Relaxed structures: I41/a CaWO4(001) on P-3m1 BaMg2P2(0001)

3 cells of CaWO4(001) on 5 of BaMg2P2(0001), with [110] along [1-100]; the film is strained by +2.0% and −1.8% in the plane and +0.0% along its normal. The learned potential PET-MAD placed the film on the substrate, for up to three pairs of terminations. DFT then relaxed up to 6 Å on each side of the interface, with the rest of the substrate held and the rest of the film rigid, and the same atoms of each slab alone.

The interface (15 Ba, 21 Ca, 30 Mg, 84 O, 30 P and 21 W atoms), relaxed in r2SCAN+rVV10:
201
Lattice="0 7.5345 0 -10.8751 -3.7672 0 0 0 56" pbc="T T F"
Mg -8.706 -2.51 7.341
Mg -6.531 1.257 7.341
Mg -2.181 1.257 7.341
Mg -4.356 5.025 7.341
Mg -0.006 5.025 7.341
P -6.529 -1.256 7.893
P -8.704 2.511 7.893
P -4.354 2.511 7.893
P -0.004 2.511 7.893
P -2.179 6.279 7.893
Ba -10.874 -3.764 10.074
Ba -8.699 0.003 10.074
Ba -4.349 0.003 10.074
Ba -6.524 3.77 10.074
Ba -2.174 3.77 10.074
P -8.7 -2.511 12.159
P -6.525 1.256 12.159
P -2.175 1.256 12.159
P -4.35 5.023 12.159
P 0 5.023 12.159
Mg -6.525 -1.256 12.918
Mg -8.7 2.511 12.918
Mg -4.35 2.511 12.918
Mg 0 2.511 12.918
Mg -2.175 6.279 12.918
Mg -8.7 -2.511 14.776
Mg -6.525 1.256 14.776
Mg -2.175 1.256 14.776
Mg -4.35 5.023 14.776
Mg 0 5.023 14.776
P -6.525 -1.256 15.535
P -8.7 2.511 15.535
P -4.35 2.511 15.535
P 0 2.511 15.535
P -2.175 6.279 15.535
Ba -8.7 0 17.636
Ba -4.35 0 17.636
Ba 0 0 17.636
Ba -6.525 3.767 17.636
Ba -2.175 3.767 17.636
P -8.7 -2.511 19.738
P -6.525 1.256 19.738
P -2.175 1.256 19.738
P -4.35 5.023 19.738
P 0 5.023 19.738
Mg -6.525 -1.256 20.497
Mg -8.7 2.511 20.497
Mg -4.35 2.511 20.497
Mg 0 2.511 20.497
Mg -2.175 6.279 20.497
Mg -8.7 -2.511 22.354
Mg -6.525 1.256 22.354
Mg -2.175 1.256 22.354
Mg -4.35 5.023 22.354
Mg 0 5.023 22.354
P -6.525 -1.256 23.113
P -8.7 2.511 23.113
P -4.35 2.511 23.113
P 0 2.511 23.113
P -2.175 6.279 23.113
Ba -8.694 0.023 25.181
Ba -6.489 3.747 25.176
Ba -0.048 7.51 25.193
Ba -4.351 -0.026 25.251
Ba -2.176 3.834 25.294
P -8.729 -2.542 26.996
P -2.142 1.334 27.205
P -6.551 1.172 27.395
P -4.365 5.011 27.555
P -10.814 1.262 27.654
Mg -10.78 -1.3 27.902
Mg -6.666 -1.326 27.967
Mg -4.364 2.472 27.953
Mg -8.519 2.693 27.995
Mg -2.286 6.593 28.308
O -7.569 -1.418 29.844
O -10.815 -0.852 29.814
O -7.597 3.227 29.819
O -3.703 -0.39 29.859
O -4.294 2.415 29.947
O -1.042 6.422 29.903
W -0.356 4.708 30.22
Ca -7.61 0.869 30.709
Ca -3.963 4.739 30.67
Ca -0.432 0.917 30.873
W -4.015 0.962 30.939
W -7.613 4.66 30.871
O -9.796 1.375 31.216
O -1.821 4.219 31.194
O -9.144 -3.065 31.78
O -5.55 0.531 31.777
O -6.085 4.841 31.798
O -2.495 1.212 31.858
O -8.032 -0.681 32.562
O -7.291 2.498 32.574
O -4.375 2.969 32.603
O -3.581 6.25 32.58
O -0.019 2.522 32.668
O -0.727 6.858 32.68
Ca -9.461 2.759 33.519
Ca -2.172 2.854 33.524
W -9.44 -0.999 33.632
Ca -5.819 -1.008 33.565
W -5.843 2.772 33.603
W -2.179 6.584 33.648
O -9.723 0.542 34.521
O -1.903 5.039 34.533
O -9.148 -2.51 34.57
O -2.492 0.547 34.596
O -5.576 1.281 34.563
O -6.095 4.277 34.552
O -4.296 -1.349 35.361
O -7.351 -0.612 35.356
O -7.921 2.418 35.361
O -0.671 2.418 35.361
O -3.726 3.155 35.356
O -0.101 6.923 35.356
W -7.633 0.902 36.295
W -0.383 0.902 36.295
W -4.008 4.669 36.295
Ca -4.008 0.901 36.381
Ca -7.633 4.669 36.381
Ca -0.383 4.669 36.381
O -9.859 -2.515 37.336
O -9.028 0.544 37.339
O -1.778 0.544 37.339
O -6.234 1.252 37.336
O -5.403 4.312 37.339
O -2.609 5.02 37.336
O -7.214 -1.339 38.214
O -4.422 -0.63 38.217
O -10.839 2.428 38.214
O -3.589 2.428 38.214
O -8.047 3.137 38.217
O -0.797 3.137 38.217
Ca -9.444 -0.982 39.172
Ca -5.819 2.785 39.172
Ca -2.194 6.552 39.172
W -5.82 -0.98 39.258
W -9.445 2.787 39.258
W -2.195 2.787 39.258
O -9.733 -3.232 40.193
O -6.108 0.535 40.193
O -9.164 1.272 40.194
O -1.914 1.272 40.194
O -2.483 4.302 40.193
O -5.539 5.039 40.194
O -7.921 -1.349 40.992
O -3.726 -0.612 40.986
O -4.296 2.418 40.992
O -7.351 3.155 40.986
O -0.101 3.155 40.986
O -0.671 6.185 40.992
W -4.008 0.902 41.925
W -7.633 4.669 41.925
W -0.383 4.669 41.925
Ca -7.633 0.901 42.011
Ca -0.383 0.901 42.011
Ca -4.008 4.669 42.011
O -5.403 0.544 42.969
O -9.859 1.252 42.966
O -2.609 1.252 42.966
O -9.028 4.312 42.969
O -1.778 4.312 42.969
O -6.234 5.02 42.966
O -10.858 -1.316 43.88
O -8.03 -0.653 43.882
O -7.233 2.452 43.88
O -4.405 3.115 43.882
O -3.608 6.219 43.88
O -0.78 6.882 43.882
Ca -5.822 -0.985 44.842
Ca -9.447 2.782 44.842
Ca -2.197 2.782 44.842
W -9.445 -0.983 44.905
W -5.82 2.784 44.905
W -2.195 6.551 44.905
O -9.177 -2.529 45.793
O -9.729 0.56 45.794
O -2.479 0.56 45.794
O -5.552 1.238 45.793
O -6.104 4.327 45.794
O -1.927 5.005 45.793
O -4.247 -1.287 46.693
O -7.415 -0.683 46.689
O -7.872 2.48 46.693
O -0.622 2.48 46.693
O -3.79 3.084 46.689
O -0.165 6.851 46.689
W -7.645 0.897 47.57
Ca -4.018 0.896 47.565
W -0.395 0.897 47.57
Ca -7.643 4.663 47.565
W -4.02 4.665 47.57
Ca -0.393 4.663 47.565
O -9.833 -2.707 48.573
O -9.081 0.739 48.575
O -1.831 0.739 48.575
O -6.208 1.06 48.573
O -5.456 4.506 48.575
O -2.583 4.827 48.573

The strained slab of I41/a CaWO4(001) alone (21 Ca, 84 O and 21 W atoms), relaxed in r2SCAN+rVV10:
126
Lattice="0 7.5345 0 -10.8751 -3.7672 0 0 0 32" pbc="T T F"
O -7.874 -1.435 6.62
O -3.813 -0.549 6.621
O -4.249 2.333 6.62
O -7.438 3.218 6.621
O -0.188 3.218 6.621
O -0.624 6.1 6.62
Ca -7.654 0.892 7.631
W -4.03 0.892 7.611
Ca -0.405 0.892 7.631
W -7.655 4.659 7.611
Ca -4.029 4.659 7.631
W -0.405 4.659 7.611
O -9.193 -3.177 8.527
O -5.568 0.59 8.527
O -9.741 1.193 8.525
O -2.491 1.193 8.525
O -1.943 4.358 8.527
O -6.116 4.961 8.525
O -3.663 -1.253 9.419
O -8.021 -0.731 9.417
O -7.288 2.514 9.419
O -0.038 2.514 9.419
O -4.396 3.036 9.417
O -0.771 6.803 9.417
W -9.467 -0.992 10.434
Ca -5.842 -0.992 10.356
Ca -9.467 2.775 10.356
W -5.842 2.775 10.434
Ca -2.217 2.775 10.356
W -2.217 6.542 10.434
O -9.192 -2.498 11.374
O -9.745 0.513 11.373
O -2.495 0.513 11.373
O -5.567 1.27 11.374
O -6.12 4.28 11.373
O -1.942 5.037 11.374
O -4.317 -1.361 12.184
O -7.372 -0.623 12.179
O -7.942 2.407 12.184
O -0.692 2.407 12.184
O -3.747 3.144 12.179
O -0.122 6.911 12.179
W -7.654 0.89 13.118
W -0.404 0.89 13.118
W -4.029 4.658 13.118
Ca -4.029 0.89 13.204
Ca -7.653 4.657 13.204
Ca -0.404 4.657 13.204
O -9.88 -2.526 14.159
O -9.049 0.533 14.162
O -1.799 0.533 14.162
O -6.255 1.241 14.159
O -5.424 4.3 14.162
O -2.63 5.008 14.159
O -7.235 -1.35 15.037
O -4.442 -0.642 15.04
O -10.86 2.417 15.037
O -3.61 2.417 15.037
O -8.068 3.126 15.04
O -0.817 3.126 15.04
Ca -9.465 -0.994 15.995
Ca -5.84 2.773 15.995
Ca -2.215 6.541 15.995
W -5.841 -0.992 16.081
W -9.466 2.775 16.081
W -2.216 2.775 16.081
O -9.754 -3.244 17.017
O -6.129 0.523 17.017
O -9.185 1.26 17.017
O -1.935 1.26 17.017
O -2.504 4.29 17.017
O -5.56 5.027 17.017
O -7.942 -1.361 17.815
O -3.747 -0.623 17.809
O -4.317 2.407 17.815
O -7.372 3.144 17.809
O -0.122 3.144 17.809
O -0.692 6.174 17.815
W -4.029 0.89 18.748
W -7.654 4.658 18.748
W -0.404 4.658 18.748
Ca -7.653 0.89 18.834
Ca -0.404 0.89 18.834
Ca -4.029 4.657 18.834
O -5.424 0.533 19.792
O -9.88 1.241 19.789
O -2.63 1.241 19.789
O -9.049 4.3 19.792
O -1.799 4.3 19.792
O -6.255 5.008 19.789
O -8.051 -0.664 20.705
O -7.254 2.44 20.703
O -0.004 2.44 20.703
O -4.426 3.103 20.705
O -3.629 6.207 20.703
O -0.801 6.87 20.705
W -9.466 -0.995 21.728
Ca -5.843 -0.997 21.665
Ca -9.468 2.771 21.665
W -5.841 2.772 21.728
Ca -2.218 2.771 21.665
W -2.216 6.54 21.728
O -9.198 -2.541 22.616
O -9.749 0.549 22.616
O -2.499 0.549 22.616
O -5.573 1.227 22.616
O -6.124 4.316 22.616
O -1.948 4.994 22.616
O -4.267 -1.299 23.515
O -7.436 -0.695 23.512
O -7.892 2.469 23.515
O -0.642 2.469 23.515
O -3.811 3.073 23.512
O -0.185 6.84 23.512
W -7.665 0.886 24.393
Ca -4.038 0.884 24.388
W -0.415 0.886 24.393
Ca -7.663 4.652 24.388
W -4.04 4.653 24.393
Ca -0.413 4.652 24.388
O -9.854 -2.719 25.396
O -9.102 0.727 25.398
O -1.852 0.727 25.398
O -6.229 1.048 25.396
O -5.477 4.494 25.398
O -2.604 4.816 25.396
